Relaxed point defects in ScMgNaGe2Se6 (P312)

Each is one defect in a periodic cell, named by the atoms that it adds and removes. Nearby atoms may have rearranged, and its site needn't be the most stable one. Unless it was free, the lattice is the bulk crystal's, which may come from another functional.

Na in place of one Se atom (Ge10Mg5Na6Sc5Se29, charge +2, atomic moments summing to 0.6 μB), loosely relaxed in r2SCAN+rVV10:
55
Lattice="-3.305 -5.7244 7.3672 -9.915 5.7244 0 0 -11.4488 -7.3672" pbc="T T T"
Se -4.554 -7.657 -5.433
Se -7.655 -5.716 -5.39
Se -1.18 -9.365 -5.289
Ge -9.931 -5.685 -4.811
Mg -9.889 -9.523 -3.668
Mg -3.426 -9.486 -3.687
Sc -6.62 -7.601 -3.692
Mg -6.588 -3.849 -3.64
Sc -9.816 -2.098 -3.377
Ge -3.192 -5.655 -2.639
Ge -6.643 -11.405 -2.48
Ge -9.931 -5.751 -2.44
Se -12.103 -9.399 -1.952
Se -2.137 -7.655 -1.98
Se -5.47 -5.762 -2.024
Se -2.206 -3.643 -1.961
Se -8.994 0.013 -1.982
Se -5.483 -13.407 -1.942
Se -8.92 -11.471 -1.899
Se -2.333 -11.422 -1.924
Se -5.534 -9.403 -1.914
Se -8.714 -7.679 -1.91
Se -5.482 -1.945 -1.948
Se -8.744 -3.8 -1.774
Na -3.368 -13.348 0.023
Na -9.868 -9.51 0.043
Na -3.31 -9.31 -0.004
Na -3.444 1.885 0.031
Na -6.478 -3.822 0.053
Na -9.951 1.939 0.056
Se -7.691 -5.739 1.949
Se -7.746 -9.405 1.992
Se -4.51 -7.688 2.037
Se -11.213 -7.64 2.036
Se -11.139 -3.677 2.013
Se -4.42 -3.717 2.013
Se -7.82 -1.96 1.981
Se -1.207 -1.901 1.974
Se -10.933 -0.023 1.988
Se -4.351 -0.04 1.98
Se -7.73 2.029 1.969
Ge -6.502 -11.432 2.259
Ge -9.973 -5.662 2.531
Ge -6.645 0.01 2.527
Ge -3.296 -5.712 2.568
Sc -6.672 -7.579 3.69
Mg -6.667 -3.825 3.704
Sc -9.91 -1.857 3.724
Sc -3.332 -1.882 3.668
Mg -3.205 -9.25 3.906
Ge -9.97 -5.7 4.887
Ge -3.346 -5.689 4.931
Se -5.641 -5.748 5.461
Se -8.883 -3.697 5.455
Se -11.977 -1.835 5.582

Na in place of one Se atom (Ge10Mg5Na6Sc5Se29, charge -2, atomic moments summing to 0.6 μB), loosely relaxed in r2SCAN+rVV10:
55
Lattice="-3.305 -5.7244 7.3672 -9.915 5.7244 0 0 -11.4488 -7.3672" pbc="T T T"
Na -3.38 -9.428 -7.267
Ge -9.975 -5.631 -5.773
Se -4.482 -7.628 -5.36
Se -7.475 -5.688 -5.416
Se -1.244 -8.996 -5.253
Sc -6.622 -7.543 -3.78
Mg -9.876 -9.533 -3.663
Mg -3.367 -9.406 -3.655
Mg -6.559 -3.879 -3.666
Sc -9.872 -2.053 -3.355
Ge -9.941 -5.731 -3.187
Ge -3.168 -5.725 -2.861
Ge -6.618 -11.38 -2.505
Se -8.782 -7.602 -2.168
Se -2.279 -11.409 -2.149
Se -5.436 -5.803 -2.082
Se -5.47 -13.385 -1.952
Se -8.764 -3.908 -2.009
Ge -6.688 0.004 -1.976
Se -9.164 0.058 -1.96
Se -8.9 -11.399 -1.906
Se -5.529 -9.394 -1.922
Se -2.183 -7.663 -1.861
Se -2.225 -3.714 -1.941
Se -5.444 -2.118 -1.883
Se -12.126 -9.387 -1.834
Na -3.343 -13.141 0.042
Na -6.626 -4.04 0.009
Na -3.296 -9.377 0.056
Na -9.726 -9.349 0.068
Na -10.083 1.861 0.098
Se -4.343 -0.052 1.915
Se -7.733 1.994 1.893
Se -7.834 -1.97 1.993
Ge -6.207 -11.46 2.053
Se -7.665 -9.429 2.06
Se -4.515 -7.706 2.117
Se -11.169 -7.586 2.124
Se -4.544 -3.791 2.068
Se -1.281 -2.18 2.1
Se -10.981 -0.088 2.076
Se -7.749 -5.728 2.161
Se -11.143 -3.73 2.196
Ge -6.63 0.005 2.488
Ge -3.341 -5.725 2.678
Ge -9.993 -5.689 2.957
Sc -3.302 -1.883 3.633
Sc -6.72 -7.657 3.796
Mg -6.676 -3.841 3.768
Sc -9.912 -1.889 3.809
Mg -3.259 -9.247 3.988
Ge -3.366 -5.671 5.058
Se -8.771 -3.575 5.475
Se -5.664 -5.748 5.568
Se -11.997 -1.84 5.67

Mg in place of one Ge atom (Ge9Mg6Na5Sc5Se30, charge +2), loosely relaxed in r2SCAN+rVV10:
55
Lattice="-3.305 -5.7244 7.3672 -9.915 5.7244 0 0 -11.4488 -7.3672" pbc="T T T"
Se -1.339 -9.215 -5.549
Se -4.782 -7.382 -5.449
Se -9.075 -6.327 -5.134
Sc -9.98 -1.93 -3.929
Mg -3.309 -9.385 -3.805
Sc -3.237 -13.383 -3.616
Sc -6.649 -7.729 -3.577
Mg -6.393 -3.534 -3.538
Ge -9.717 -5.8 -2.824
Ge -6.496 -11.455 -2.541
Ge -3.296 -5.699 -2.517
Se -2.079 -11.428 -2.282
Se -8.749 -3.76 -2.25
Se -5.408 -9.446 -1.966
Se -2.098 -7.663 -2.029
Se -5.629 -5.731 -2.041
Se -8.897 -0.17 -2.036
Se -5.301 -13.403 -1.942
Se -8.764 -11.591 -1.892
Se -11.974 -9.43 -1.887
Se -8.713 -7.711 -1.886
Se -2.165 -3.719 -1.885
Se -5.29 -1.887 -1.785
Na -6.899 -14.717 0.038
Na -3.135 -9.534 -0.043
Na -6.615 -3.883 -0.01
Na -9.813 1.632 -0.04
Na -9.792 -9.628 0.054
Mg -1.651 -0.007 0.777
Se -4.334 -11.356 1.896
Se -11.005 -7.724 1.904
Se -4.142 -3.654 1.884
Se -4.227 -0.011 1.949
Se -7.69 -9.289 2.003
Se -4.412 -7.662 2.009
Se -10.941 -3.76 1.977
Se -1.01 -2.188 1.968
Se -7.737 -2.023 1.954
Se -10.829 -0.142 2.021
Se -7.672 1.954 1.963
Se -7.476 -5.727 2.082
Ge -6.619 -11.335 2.494
Ge -9.818 -5.762 2.523
Ge -3.207 -5.722 2.536
Ge -6.557 -0.063 2.455
Mg -3.256 -9.566 3.706
Sc -9.868 -1.98 3.724
Sc -6.504 -7.62 3.776
Mg -6.619 -3.731 3.759
Mg -9.79 1.7 3.814
Ge -9.896 -5.77 4.883
Ge -3.148 -5.707 4.901
Se -8.828 -3.744 5.451
Se -11.96 -1.975 5.5
Se -5.45 -5.7 5.572

Mg in place of one Ge atom (Ge9Mg6Na5Sc5Se30, charge -2), relaxed in r2SCAN+rVV10:
55
Lattice="-3.305 -5.7244 7.3672 -9.915 5.7244 0 0 -11.4488 -7.3672" pbc="T T T"
Mg -9.89 -5.747 -5.688
Se -1.174 -9.305 -5.407
Se -4.436 -7.701 -5.372
Se -7.416 -5.737 -5.443
Ge -3.281 -5.728 -4.825
Sc -3.24 -13.33 -3.737
Mg -3.247 -9.573 -3.715
Mg -9.88 -9.492 -3.707
Sc -6.657 -7.577 -3.742
Mg -6.658 -3.842 -3.711
Sc -9.927 -1.989 -3.717
Ge -9.9 -5.737 -3.079
Ge -6.572 -11.434 -2.557
Ge -3.312 -5.744 -2.464
Se -2.271 -11.502 -2.093
Se -8.72 -7.692 -2.074
Se -8.808 -3.734 -2.07
Se -5.436 -13.425 -2.01
Se -8.875 -11.486 -2.001
Se -5.465 -9.439 -2.013
Se -12.113 -9.429 -1.894
Se -2.094 -7.678 -1.898
Se -5.604 -5.781 -1.924
Se -2.232 -3.71 -1.897
Se -5.449 -1.959 -1.93
Se -8.935 -0.028 -1.946
Na -3.274 -9.64 -0.064
Na -6.59 -15.154 0.023
Na -9.757 -9.499 -0.025
Na -6.747 -3.841 -0.034
Na -9.973 1.837 0.035
Se -4.318 -0.077 1.85
Se -11.094 -7.677 1.9
Se -7.695 2.004 1.87
Se -4.289 -11.399 2.02
Se -7.657 -9.408 2.009
Se -4.499 -7.698 2.002
Se -7.634 -5.769 2.015
Se -4.522 -3.751 1.97
Se -11.027 -3.705 1.976
Se -1.253 -2.154 1.964
Se -7.834 -1.955 1.954
Se -10.967 -0.104 1.975
Ge -6.593 0.006 2.448
Ge -9.944 -5.735 2.519
Ge -3.349 -5.71 2.516
Mg -3.325 -9.527 3.734
Sc -6.618 -7.631 3.746
Mg -6.637 -3.806 3.705
Sc -9.929 -1.901 3.705
Ge -9.955 -5.727 4.881
Ge -3.306 -5.683 4.878
Se -8.828 -3.719 5.425
Se -5.595 -5.766 5.485
Se -12.052 -1.939 5.453

Mg in place of one Ge atom (Ge9Mg6Na5Sc5Se30, charge -4), relaxed in r2SCAN+rVV10:
55
Lattice="-3.305 -5.7244 7.3672 -9.915 5.7244 0 0 -11.4488 -7.3672" pbc="T T T"
Mg -9.897 -5.735 -6.15
Se -7.458 -5.722 -5.473
Se -1.166 -9.327 -5.435
Se -4.431 -7.688 -5.42
Ge -3.299 -5.699 -4.86
Mg -3.27 -9.568 -3.765
Sc -6.672 -7.58 -3.801
Mg -6.678 -3.824 -3.776
Sc -9.93 -1.994 -3.756
Sc -3.194 -13.353 -3.72
Mg -9.89 -9.493 -3.721
Ge -9.929 -5.715 -3.339
Ge -6.561 -11.451 -2.534
Ge -3.322 -5.72 -2.494
Se -2.262 -11.398 -2.173
Se -8.698 -7.63 -2.181
Se -8.82 -3.75 -2.17
Se -5.407 -13.415 -1.962
Se -5.471 -9.419 -2.048
Se -11.941 -9.258 -1.993
Se -2.115 -7.668 -1.951
Se -5.617 -5.784 -1.974
Se -5.531 -2.029 -2.009
Se -8.937 -0.072 -2.002
Se -8.845 -11.496 -1.946
Se -2.247 -3.717 -1.875
Na -3.303 -9.579 -0.061
Na -9.744 -9.413 -0.092
Na -6.609 -15.206 -0.009
Na -6.701 -3.845 -0.035
Na -10.01 1.735 0.064
Se -11.12 -7.654 1.838
Se -4.32 -0.082 1.841
Se -7.645 -5.796 1.92
Se -11.011 -3.697 1.913
Se -1.215 -2.097 1.917
Se -7.698 1.961 1.857
Se -4.305 -11.38 1.992
Se -7.679 -9.395 1.965
Se -7.815 -1.989 1.961
Se -4.438 -7.624 2.214
Se -4.459 -3.832 2.18
Se -11.027 -0.076 2.206
Ge -9.937 -5.722 2.453
Ge -6.585 -0.032 2.463
Ge -3.332 -5.703 3.217
Mg -3.317 -9.526 3.731
Mg -6.623 -3.824 3.696
Sc -6.599 -7.592 3.755
Sc -9.96 -1.913 3.759
Ge -9.95 -5.744 4.824
Se -5.837 -5.747 5.394
Se -8.789 -3.769 5.392
Se -11.955 -2.182 5.417
Ge -3.281 -5.695 5.771

Mg in place of one Ge atom (Ge9Mg6Na5Sc5Se30, charge +1, atomic moments summing to 0.6 μB), relaxed in r2SCAN+rVV10:
55
Lattice="-3.305 -5.7244 7.3672 -9.915 5.7244 0 0 -11.4488 -7.3672" pbc="T T T"
Se -1.257 -9.258 -5.535
Se -4.707 -7.446 -5.459
Se -8.545 -6.07 -5.006
Sc -9.975 -1.954 -3.86
Mg -3.294 -9.418 -3.837
Mg -9.802 -9.648 -3.588
Sc -6.679 -7.648 -3.629
Mg -6.492 -3.602 -3.525
Ge -9.601 -5.779 -2.859
Ge -6.485 -11.439 -2.571
Ge -3.308 -5.709 -2.503
Se -2.009 -11.446 -2.377
Se -8.779 -3.712 -2.092
Se -5.288 -13.383 -1.996
Se -5.392 -9.438 -2.011
Se -2.112 -7.674 -2.009
Se -5.625 -5.736 -1.997
Se -8.908 -0.123 -2.002
Se -8.771 -11.547 -1.95
Se -12.004 -9.424 -1.908
Se -8.706 -7.724 -1.861
Se -2.188 -3.723 -1.876
Se -5.329 -1.89 -1.796
Na -3.148 -9.623 -0.086
Na -6.778 -14.767 -0.005
Na -6.656 -3.876 -0.004
Na -9.849 1.713 -0.008
Na -9.895 -9.716 0.097
Mg -1.487 -0.076 0.826
Se -4.329 -11.374 1.942
Se -11.042 -7.726 1.93
Se -7.771 -1.976 1.927
Se -4.223 -0.014 1.879
Se -7.668 1.981 1.934
Se -7.741 -9.33 2.026
Se -4.451 -7.713 2.028
Se -10.96 -3.756 1.973
Se -4.379 -3.74 1.95
Se -1.078 -2.251 1.991
Se -10.905 -0.128 1.995
Se -7.523 -5.747 2.082
Ge -6.549 -0.031 2.427
Ge -6.622 -11.356 2.507
Ge -9.854 -5.765 2.535
Ge -3.284 -5.744 2.538
Sc -3.195 -1.938 3.632
Mg -3.267 -9.556 3.722
Mg -6.599 -3.719 3.705
Sc -9.88 -1.944 3.703
Sc -6.553 -7.632 3.79
Ge -9.907 -5.746 4.894
Ge -3.175 -5.705 4.9
Se -8.802 -3.724 5.422
Se -11.96 -1.965 5.485
Se -5.457 -5.736 5.629

Mg in place of one Ge atom (Ge9Mg6Na5Sc5Se30, charge -1, atomic moments summing to 0.6 μB), loosely relaxed in r2SCAN+rVV10:
55
Lattice="-3.305 -5.7244 7.3672 -9.915 5.7244 0 0 -11.4488 -7.3672" pbc="T T T"
Mg -9.896 -5.764 -5.862
Se -4.45 -7.68 -5.415
Se -7.482 -5.709 -5.375
Se -1.165 -9.39 -5.314
Ge -3.289 -5.715 -4.843
Sc -6.629 -7.584 -3.767
Mg -3.308 -9.546 -3.71
Mg -6.616 -3.809 -3.706
Sc -9.934 -1.941 -3.728
Ge -9.921 -5.706 -2.994
Ge -6.579 -11.436 -2.545
Ge -3.311 -5.736 -2.481
Se -2.252 -11.498 -2.114
Se -8.755 -7.638 -2.124
Se -8.833 -3.758 -2.088
Se -5.407 -13.406 -1.989
Se -8.879 -11.479 -1.981
Se -5.498 -9.425 -1.988
Se -12.112 -9.436 -1.911
Se -2.107 -7.682 -1.927
Se -5.604 -5.779 -1.947
Se -2.223 -3.714 -1.907
Se -5.444 -1.969 -1.926
Se -8.924 -0.055 -1.934
Na -6.563 -15.165 0.026
Na -3.271 -9.597 -0.044
Na -9.788 -9.491 -0.017
Na -6.722 -3.856 -0.029
Na -9.972 1.837 0.037
Se -11.095 -7.674 1.917
Se -4.318 -0.063 1.871
Se -7.701 2 1.882
Se -4.298 -11.42 1.987
Se -7.664 -9.398 1.988
Se -4.499 -7.705 1.995
Se -7.627 -5.769 2.012
Se -4.503 -3.758 1.96
Se -11.027 -3.707 1.989
Se -1.214 -2.119 2.013
Se -7.822 -1.965 1.965
Se -10.953 -0.112 1.972
Ge -9.932 -5.73 2.527
Ge -3.336 -5.727 2.504
Ge -6.597 0.001 2.459
Sc -3.266 -1.908 3.605
Mg -3.323 -9.54 3.73
Sc -6.611 -7.629 3.741
Mg -6.627 -3.808 3.714
Sc -9.921 -1.913 3.719
Mg -9.887 1.905 3.653
Ge -9.94 -5.73 4.888
Ge -3.303 -5.698 4.864
Se -8.818 -3.722 5.442
Se -5.586 -5.765 5.488
Se -12.05 -1.945 5.467

Mg in place of one Ge atom (Ge9Mg6Na5Sc5Se30, charge -3, atomic moments summing to 0.7 μB), relaxed in r2SCAN+rVV10:
55
Lattice="-3.305 -5.7244 7.3672 -9.915 5.7244 0 0 -11.4488 -7.3672" pbc="T T T"
Mg -9.89 -5.722 -6.307
Se -1.151 -9.405 -5.377
Se -4.441 -7.672 -5.444
Se -7.53 -5.704 -5.414
Ge -3.297 -5.692 -4.872
Mg -3.297 -9.551 -3.768
Sc -6.647 -7.576 -3.819
Mg -6.654 -3.813 -3.778
Sc -9.933 -1.967 -3.779
Mg -9.886 -9.517 -3.711
Ge -9.943 -5.722 -3.245
Ge -6.575 -11.446 -2.522
Ge -3.316 -5.713 -2.506
Se -2.23 -11.386 -2.182
Se -8.724 -7.58 -2.191
Se -8.838 -3.799 -2.197
Se -5.495 -9.406 -2.026
Se -11.932 -9.237 -2.005
Se -2.118 -7.672 -1.979
Se -5.611 -5.78 -1.986
Se -5.533 -2.043 -2
Se -8.931 -0.111 -1.987
Se -5.398 -13.396 -1.94
Se -8.858 -11.488 -1.927
Se -2.234 -3.723 -1.882
Na -9.769 -9.41 -0.074
Na -6.6 -15.22 -0.002
Na -3.304 -9.531 -0.043
Na -6.689 -3.856 -0.018
Na -10.006 1.742 0.076
Se -11.118 -7.656 1.848
Se -7.676 -9.393 1.947
Se -7.649 -5.8 1.914
Se -11.015 -3.703 1.917
Se -4.325 -0.079 1.861
Se -7.696 1.963 1.874
Se -4.306 -11.401 1.959
Se -7.812 -1.992 1.971
Se -1.152 -2.016 1.999
Se -4.43 -7.634 2.201
Se -4.441 -3.834 2.164
Se -11.022 -0.075 2.196
Ge -9.935 -5.719 2.464
Ge -6.592 -0.035 2.477
Ge -3.325 -5.718 3.162
Sc -3.221 -1.923 3.648
Mg -3.309 -9.543 3.73
Mg -6.619 -3.83 3.701
Sc -6.602 -7.591 3.753
Sc -9.963 -1.928 3.772
Ge -9.941 -5.75 4.835
Se -5.848 -5.745 5.388
Se -8.79 -3.77 5.408
Se -11.955 -2.206 5.42
Ge -3.281 -5.702 5.683

Mg in place of one Se atom (Ge10Mg6Na5Sc5Se29, charge +2), relaxed in r2SCAN+rVV10:
55
Lattice="-3.305 -5.7244 7.3672 -9.915 5.7244 0 0 -11.4488 -7.3672" pbc="T T T"
Se -1.138 -9.358 -5.476
Se -4.535 -7.633 -5.436
Se -7.668 -5.739 -5.442
Ge -9.933 -5.686 -4.849
Sc -3.32 -13.333 -3.679
Mg -3.494 -9.405 -3.695
Sc -6.59 -7.598 -3.73
Mg -6.493 -3.98 -3.658
Mg -9.826 -9.508 -3.636
Sc -9.852 -2.103 -3.446
Ge -3.168 -5.703 -2.973
Ge -9.92 -5.724 -2.455
Ge -6.619 -11.384 -2.368
Se -2.135 -7.715 -2.081
Se -5.398 -5.821 -2.089
Se -2.222 -3.715 -2.036
Se -5.531 -1.968 -2.002
Se -9.03 -0.004 -2.047
Se -12.14 -9.415 -1.851
Se -5.555 -9.358 -1.867
Se -8.701 -7.649 -1.934
Se -8.692 -3.783 -1.854
Se -5.413 -13.39 -1.793
Se -8.911 -11.488 -1.836
Se -2.322 -11.486 -1.829
Mg -3.296 -13.475 -0.111
Na -3.316 -9.284 -0.007
Na -6.41 -3.936 0
Na -10.031 1.884 0.032
Na -3.573 1.866 0.042
Na -9.802 -9.465 0.069
Se -11.362 -7.523 1.828
Se -7.717 -5.761 1.906
Ge -6.254 -11.464 1.958
Se -7.723 -9.451 1.993
Se -4.515 -7.638 2.019
Se -11.145 -3.596 1.995
Se -7.791 -1.982 2.048
Se -1.206 -1.936 2.014
Se -7.723 1.971 1.989
Se -4.457 -3.697 2.085
Se -10.95 0.028 2.083
Se -4.334 -0.029 2.068
Ge -10.011 -5.619 2.423
Ge -3.32 -5.69 2.634
Ge -6.635 -0.019 2.628
Sc -6.696 -7.656 3.668
Mg -6.713 -3.915 3.706
Sc -9.915 -1.852 3.756
Mg -3.25 -9.243 3.887
Ge -10.025 -5.75 4.787
Ge -3.41 -5.723 5.003
Se -8.932 -3.754 5.413
Se -5.706 -5.775 5.493
Se -12.003 -1.855 5.612

Mg in place of one Se atom (Ge10Mg6Na5Sc5Se29, charge +4), relaxed in r2SCAN+rVV10:
55
Lattice="-3.305 -5.7244 7.3672 -9.915 5.7244 0 0 -11.4488 -7.3672" pbc="T T T"
Se -4.712 -7.775 -5.594
Se -1.132 -9.395 -5.503
Se -7.635 -5.699 -5.344
Ge -9.936 -5.718 -4.831
Mg -3.635 -9.569 -3.877
Sc -6.643 -7.629 -3.668
Mg -9.836 -9.533 -3.598
Sc -9.816 -2.001 -3.645
Mg -6.777 -3.96 -3.471
Se -2.387 -7.251 -2.864
Ge -3.6 -5.146 -2.653
Ge -6.582 -11.407 -2.372
Ge -9.984 -5.7 -2.444
Se -5.559 -1.995 -2.085
Se -9.056 0.009 -2.121
Se -2.38 -11.417 -1.862
Se -5.488 -9.371 -1.891
Se -8.726 -7.606 -1.881
Se -5.4 -13.41 -1.773
Se -8.866 -11.484 -1.809
Se -12.074 -9.423 -1.841
Se -5.66 -5.802 -1.803
Se -8.958 -3.648 -1.815
Se -2.221 -3.532 -1.771
Mg -3.251 -13.468 -0.15
Na -3.021 -8.889 -0.239
Na -3.541 1.759 -0.009
Na -6.597 -3.702 0.076
Na -9.846 1.831 0.09
Na -9.607 -9.522 0.178
Se -11.269 -7.57 1.768
Ge -6.037 -12.186 1.944
Se -7.684 -5.868 1.853
Se -4.479 -7.686 2.048
Se -4.448 -3.724 2.049
Se -11.095 -3.592 1.963
Se -1.176 -1.962 1.997
Se -4.357 -0.169 1.963
Se -7.833 -1.975 2.058
Se -10.933 0 2.075
Se -7.712 1.968 2.053
Ge -9.972 -5.618 2.374
Se -7.338 -9.947 2.507
Ge -3.3 -5.696 2.627
Ge -6.62 -0.052 2.625
Sc -6.602 -7.554 3.741
Mg -6.701 -3.92 3.66
Sc -3.304 -1.936 3.676
Sc -9.911 -1.855 3.788
Mg -3.183 -9.217 3.877
Ge -10.029 -5.741 4.733
Ge -3.357 -5.712 4.996
Se -8.911 -3.788 5.404
Se -5.665 -5.731 5.476
Se -11.985 -1.852 5.637

Mg in place of one Se atom (Ge10Mg6Na5Sc5Se29, charge -4), loosely relaxed in r2SCAN+rVV10:
55
Lattice="-3.305 -5.7244 7.3672 -9.915 5.7244 0 0 -11.4488 -7.3672" pbc="T T T"
Na -3.385 -9.543 -7.286
Ge -9.963 -5.698 -5.825
Se -7.474 -5.714 -5.502
Se -1.193 -9.049 -5.406
Se -4.57 -7.834 -5.404
Sc -6.605 -7.579 -3.818
Mg -6.546 -3.879 -3.78
Mg -3.395 -9.463 -3.675
Sc -3.266 -13.334 -3.63
Mg -9.878 -9.543 -3.605
Sc -9.843 -1.993 -3.491
Ge -3.13 -5.745 -3.25
Ge -9.92 -5.715 -3.203
Ge -6.606 -11.352 -2.285
Se -5.372 -5.798 -2.28
Se -8.771 -7.585 -2.178
Se -2.206 -7.671 -2.1
Se -8.717 -3.866 -2.097
Se -2.215 -3.793 -2.15
Se -9.193 0.041 -2.053
Se -2.229 -11.427 -2.041
Se -5.418 -2.207 -2.001
Se -5.498 -9.331 -1.859
Se -8.936 -11.365 -1.828
Se -5.326 -13.309 -1.726
Se -12.175 -9.398 -1.738
Ge -6.676 -0.029 -1.49
Na -6.538 -4.099 -0.05
Na -3.109 -9.294 0.042
Na -10.177 1.783 0.04
Na -9.827 -9.247 0.051
Mg -3.796 -12.64 0.558
Ge -6.388 -11.487 1.563
Se -7.709 -9.3 1.925
Se -4.474 -7.673 2.048
Se -11.186 -7.474 2.048
Se -4.326 -0.086 2.035
Se -7.788 1.916 1.968
Se -1.286 -2.227 2.143
Se -7.78 -1.971 2.059
Se -10.976 -0.064 2.135
Se -7.759 -5.692 2.197
Se -4.542 -3.762 2.174
Se -11.038 -3.689 2.26
Ge -3.335 -5.723 2.735
Ge -6.624 -0.01 2.672
Ge -9.978 -5.667 3.249
Sc -6.737 -7.667 3.707
Mg -6.682 -3.897 3.788
Mg -3.251 -9.322 3.852
Sc -9.883 -1.89 3.859
Ge -3.365 -5.711 5.122
Se -8.675 -3.523 5.438
Se -5.674 -5.807 5.583
Se -12.032 -1.92 5.667

Mg in place of one Se atom (Ge10Mg6Na5Sc5Se29, charge +3, atomic moments summing to 0.6 μB), loosely relaxed in r2SCAN+rVV10:
55
Lattice="-3.305 -5.7244 7.3672 -9.915 5.7244 0 0 -11.4488 -7.3672" pbc="T T T"
Se -1.144 -9.345 -5.472
Se -4.59 -7.654 -5.477
Se -7.667 -5.729 -5.42
Ge -9.943 -5.688 -4.848
Mg -3.503 -9.432 -3.723
Sc -6.629 -7.605 -3.708
Mg -6.571 -3.942 -3.656
Mg -9.821 -9.523 -3.648
Sc -9.842 -2.084 -3.475
Ge -3.192 -5.677 -2.688
Ge -9.94 -5.731 -2.456
Ge -6.606 -11.389 -2.388
Se -2.139 -7.71 -2.061
Se -9.024 0.003 -2.069
Se -5.455 -5.801 -2.028
Se -2.213 -3.672 -1.993
Se -5.53 -1.977 -2.048
Se -8.894 -11.494 -1.852
Se -12.118 -9.44 -1.892
Se -5.538 -9.359 -1.882
Se -8.709 -7.647 -1.925
Se -8.74 -3.771 -1.854
Se -5.398 -13.387 -1.793
Se -2.335 -11.492 -1.836
Mg -3.246 -13.533 -0.145
Na -9.814 -9.505 0.034
Na -3.307 -9.29 -0.003
Na -6.475 -3.809 0.028
Na -9.944 1.876 0.05
Na -3.541 1.851 0.014
Se -11.34 -7.54 1.827
Se -7.701 -5.769 1.874
Se -7.745 -9.432 1.971
Se -4.505 -7.657 2.027
Se -11.117 -3.598 1.97
Se -7.785 -1.977 2.034
Se -1.196 -1.936 1.988
Se -4.319 -0.038 2.034
Se -7.698 1.976 1.993
Se -4.45 -3.716 2.064
Se -10.933 0.013 2.058
Ge -6.489 -11.46 2.201
Ge -9.994 -5.62 2.402
Ge -3.3 -5.698 2.616
Ge -6.612 -0.026 2.612
Sc -6.683 -7.605 3.652
Mg -6.694 -3.905 3.697
Sc -9.901 -1.855 3.746
Sc -3.313 -1.899 3.662
Mg -3.203 -9.239 3.872
Ge -10.012 -5.74 4.765
Ge -3.391 -5.747 4.982
Se -8.911 -3.76 5.403
Se -5.688 -5.789 5.482
Se -11.979 -1.865 5.607

Sc in place of one Na atom (Ge10Mg5Na4Sc6Se30, charge +2), loosely relaxed in r2SCAN+rVV10:
55
Lattice="-3.305 -5.7244 7.3672 -9.915 5.7244 0 0 -11.4488 -7.3672" pbc="T T T"
Se -1.125 -9.482 -5.452
Se -4.531 -7.743 -5.463
Se -7.631 -5.741 -5.549
Ge -9.933 -5.751 -4.882
Sc -9.965 -1.912 -3.785
Mg -3.309 -9.537 -3.684
Sc -6.555 -7.66 -3.684
Mg -6.617 -3.807 -3.742
Sc -3.327 -13.31 -3.584
Mg -9.927 -9.54 -3.625
Ge -3.329 -5.685 -2.64
Ge -9.905 -5.685 -2.493
Ge -6.576 -11.408 -2.357
Se -2.127 -7.634 -2.065
Se -5.409 -1.993 -2.078
Se -8.912 -0.086 -2.059
Se -5.621 -5.733 -2.046
Se -8.788 -3.668 -2.02
Se -2.212 -3.714 -2.037
Se -2.27 -11.451 -1.924
Se -5.48 -9.374 -1.894
Se -5.427 -13.406 -1.834
Se -8.763 -7.691 -1.817
Se -8.899 -11.462 -1.728
Se -12.093 -9.483 -1.736
Sc -9.903 -9.526 -0.021
Na -3.242 -9.437 -0.017
Na -6.552 -3.727 -0.017
Na -9.958 1.823 0.018
Na -3.372 1.811 0.012
Se -7.752 -9.464 1.747
Se -4.321 -11.499 1.823
Se -11.044 -7.693 1.755
Se -7.547 -5.748 1.873
Se -10.995 -3.691 1.913
Se -4.432 -7.64 1.97
Se -4.374 -3.681 2.049
Se -1.215 -2.004 2.029
Se -7.807 -1.945 2.029
Se -4.364 -0.058 2.065
Se -10.895 -0.038 2.08
Se -7.758 2.014 2.052
Ge -6.624 -11.497 2.356
Ge -9.84 -5.701 2.381
Ge -3.275 -5.683 2.61
Ge -6.655 0.003 2.639
Mg -3.302 -9.557 3.644
Sc -6.571 -7.584 3.629
Mg -6.593 -3.804 3.708
Sc -9.942 -1.967 3.73
Ge -9.932 -5.774 4.748
Ge -3.294 -5.796 4.978
Se -5.614 -5.794 5.437
Se -8.822 -3.785 5.379
Se -12.022 -2.034 5.485

Sc in place of one Na atom (Ge10Mg5Na4Sc6Se30, charge +1, atomic moments summing to 0.7 μB), relaxed in r2SCAN+rVV10:
55
Lattice="-3.305 -5.7244 7.3672 -9.915 5.7244 0 0 -11.4488 -7.3672" pbc="T T T"
Se -1.124 -9.491 -5.451
Se -4.522 -7.761 -5.474
Se -7.626 -5.762 -5.527
Ge -9.927 -5.762 -4.878
Mg -6.619 -3.807 -3.759
Sc -9.951 -1.908 -3.804
Mg -3.309 -9.542 -3.691
Sc -6.554 -7.665 -3.682
Sc -3.329 -13.315 -3.566
Mg -9.928 -9.53 -3.608
Ge -3.33 -5.688 -2.683
Ge -9.896 -5.692 -2.492
Ge -6.574 -11.421 -2.273
Se -2.124 -7.631 -2.079
Se -5.612 -5.712 -2.059
Se -2.21 -3.717 -2.064
Se -5.417 -1.986 -2.083
Se -8.912 -0.078 -2.057
Se -8.779 -3.666 -2.035
Se -2.266 -11.446 -1.917
Se -5.438 -9.365 -1.911
Se -5.405 -13.456 -1.845
Se -8.741 -7.689 -1.839
Se -8.945 -11.454 -1.721
Se -12.112 -9.465 -1.746
Sc -9.901 -9.547 -0.024
Na -3.233 -9.425 -0.017
Na -6.56 -3.712 -0.017
Na -9.96 1.821 0.02
Na -3.361 1.791 0.012
Se -7.765 -9.438 1.742
Se -4.302 -11.499 1.819
Se -11.066 -7.685 1.761
Se -7.561 -5.732 1.877
Se -10.994 -3.673 1.931
Se -4.438 -7.639 1.957
Se -4.379 -3.689 2.033
Se -1.21 -2.017 2.038
Se -7.801 -1.941 2.061
Se -4.369 -0.068 2.066
Se -10.896 -0.035 2.082
Se -7.758 1.993 2.07
Ge -6.625 -11.493 2.308
Ge -9.858 -5.699 2.382
Ge -3.28 -5.685 2.607
Ge -6.645 0.002 2.711
Mg -3.303 -9.556 3.633
Sc -6.59 -7.597 3.602
Mg -6.588 -3.805 3.712
Sc -9.93 -1.939 3.76
Ge -9.931 -5.758 4.75
Ge -3.301 -5.778 4.975
Se -5.625 -5.81 5.421
Se -8.82 -3.78 5.402
Se -12.045 -2.032 5.473
